Relaxed surfaces of C15Ti18Mg2Al4 (C2/m)

Miller indices refer to the conventional cell with roughly a = 5.3 Å, b = 9.2 Å, c = 19.1 Å, beta = 95.8°. A slab's termination, or an adsorbate's site, needn't be the most stable one. Unless it was free, the lattice is the bulk crystal's, which may come from another functional.

A (001) slab (4 Al, 15 C, 2 Mg and 18 Ti atoms), relaxed in r2SCAN:
39
Lattice="5.3239 0 0 2.6619 4.616 0 0 0 31.5798" pbc="T T F"
Mg 3.573 0 7.173
Al 0.911 1.545 7.434
Al 3.573 3.071 7.434
Ti 0.03 0 9.698
Ti 2.684 1.543 9.699
Ti 5.346 3.073 9.699
C 1.795 0 10.755
C 4.464 1.542 10.754
C 1.802 3.074 10.754
Ti 3.573 0 12.126
Ti 0.911 1.539 12.126
Ti 3.573 3.078 12.126
C 0.022 0 13.291
C 2.686 1.538 13.291
C 5.348 3.078 13.291
Ti 1.798 0 14.566
Ti 4.459 1.538 14.566
Ti 1.798 3.078 14.566
C 3.572 0 15.79
C 0.91 1.539 15.79
C 3.572 3.077 15.79
Ti 0.022 0 17.013
Ti 2.684 1.538 17.013
Ti 5.346 3.078 17.013
C 1.797 0 18.288
C 4.457 1.538 18.289
C 1.795 3.078 18.289
Ti 3.57 0 19.454
Ti 0.908 1.539 19.453
Ti 3.57 3.078 19.453
C 0.025 0 20.825
C 2.68 1.542 20.825
C 5.342 3.074 20.825
Ti 1.79 0 21.882
Ti 4.459 1.543 21.881
Ti 1.797 3.073 21.881
Al 0.908 1.545 24.146
Al 3.57 3.071 24.146
Mg 3.571 0 24.407
